Relaxed structures: ZnTe/AlAs0.3125Sb0.6875 on InAs(110)

Each layer is strained to the substrate's lattice, and an alloy is one quasirandom cell.

A superlattice of the two layers (Al32As10Sb22Te32Zn32), relaxed in r2SCAN:
128
Lattice="8.6069 0 0 0 12.172 0 0 0 34.0909" pbc="T T T"
Zn 8.592 0.041 0.983
Zn 4.312 6.114 1.003
Zn 4.321 0.034 1.053
Te 2.155 4.546 1.119
Te 6.458 4.54 1.054
Zn 8.605 6.106 1.079
Te 2.152 10.637 1.1
Te 6.457 10.633 1.145
Te 0.003 1.461 3.23
Zn 6.456 2.978 3.213
Te 4.302 7.545 3.24
Te 4.302 1.466 3.271
Zn 2.152 2.984 3.26
Te 0.003 7.552 3.283
Zn 2.154 9.072 3.252
Zn 6.455 9.059 3.273
Te 2.152 4.51 5.411
Te 6.455 4.506 5.379
Zn -0.001 6.029 5.423
Zn 4.304 6.035 5.403
Te 2.153 10.603 5.4
Te 6.456 10.602 5.409
Zn 0 12.131 5.402
Zn 4.305 12.126 5.421
Zn 2.152 9.072 7.548
Te -0.001 1.471 7.566
Te 4.304 1.475 7.567
Zn 2.151 2.992 7.57
Zn 6.455 2.996 7.551
Te 4.304 7.547 7.566
Te 8.606 7.549 7.569
Zn 6.455 9.072 7.555
Te 2.151 4.506 9.73
Te 6.454 4.501 9.728
Zn 4.305 6.032 9.732
Zn 8.604 6.027 9.718
Te 2.151 10.597 9.702
Te 6.455 10.598 9.703
Zn 4.304 12.118 9.708
Zn 8.606 12.124 9.727
Te 4.304 1.458 11.862
Te 8.606 1.456 11.899
Zn 2.152 2.977 11.882
Zn 6.454 2.981 11.896
Te 4.304 7.554 11.889
Te 8.605 7.557 11.858
Zn 2.151 9.081 11.857
Zn 6.455 9.08 11.852
Te 2.151 4.491 14.034
Zn 4.303 6.007 14.028
Zn 8.605 5.994 13.97
Te 2.15 10.587 14.021
Te 6.455 10.584 14.013
Zn 4.304 12.119 14.016
Te 6.453 4.487 14.062
Zn 8.604 12.125 14.074
Te 4.301 1.569 16.122
Te 0.005 7.501 16.128
Te 0 1.56 16.221
Te 4.297 7.509 16.215
Zn 2.139 9.11 16.219
Zn 6.465 9.082 16.193
Zn 2.156 3.163 16.339
Zn 6.449 3.157 16.384
Sb 6.463 10.673 18.23
Al 4.311 0.012 18.265
As 2.151 4.609 18.302
Al 0.001 5.917 18.287
Sb 2.143 10.676 18.279
Al 8.594 0.076 18.444
As 6.457 4.612 18.351
Al 4.305 5.968 18.424
Sb 4.318 1.672 20.315
As 8.582 1.677 20.346
Al 2.05 3.097 20.267
As 4.327 7.568 20.343
Sb 8.593 7.605 20.32
Al 6.345 9.064 20.321
Al 6.544 3.182 20.388
Al 2.269 9.031 20.36
Al 0.001 0.16 22.339
Al 4.302 0.091 22.443
Sb 2.153 4.626 22.441
Al 8.497 6.038 22.444
Al 4.407 6.097 22.357
Sb 2.147 10.707 22.43
Sb 6.461 10.71 22.42
As 6.45 4.618 22.454
Sb 4.323 1.665 24.581
Sb 8.591 1.658 24.577
Al 6.449 3.273 24.583
Sb 4.322 7.59 24.58
Sb 8.591 7.581 24.587
Al 2.138 9.146 24.579
Al 6.471 9.173 24.59
Al 2.161 3.198 24.683
Al 4.316 0.068 26.687
As 2.153 4.63 26.713
As 6.457 4.628 26.7
Al 8.604 5.958 26.69
Sb 2.146 10.702 26.733
Sb 6.463 10.708 26.735
Al 8.593 0.141 26.787
Al 4.313 6.022 26.767
As 8.586 1.688 28.735
Al 2.05 3.108 28.68
Al 6.544 3.181 28.747
As 4.325 7.554 28.749
Sb 4.314 1.68 28.775
Sb 8.597 7.577 28.784
Al 2.267 9.013 28.798
Al 6.349 9.033 28.785
Al 0 0.157 30.711
As 6.453 4.628 30.817
Al 4.408 6.112 30.775
Al 4.303 0.087 30.892
Sb 2.152 4.638 30.861
Al 8.498 6.056 30.938
Sb 2.144 10.716 30.851
Sb 6.464 10.719 30.855
Al 6.449 3.155 32.835
Sb 8.581 1.575 32.966
Al 2.159 3.06 32.986
Sb 4.326 7.621 32.978
Al 2.142 9.134 32.98
Al 6.465 9.175 33.015
Sb 4.333 1.58 33.068
Sb 8.586 7.615 33.079
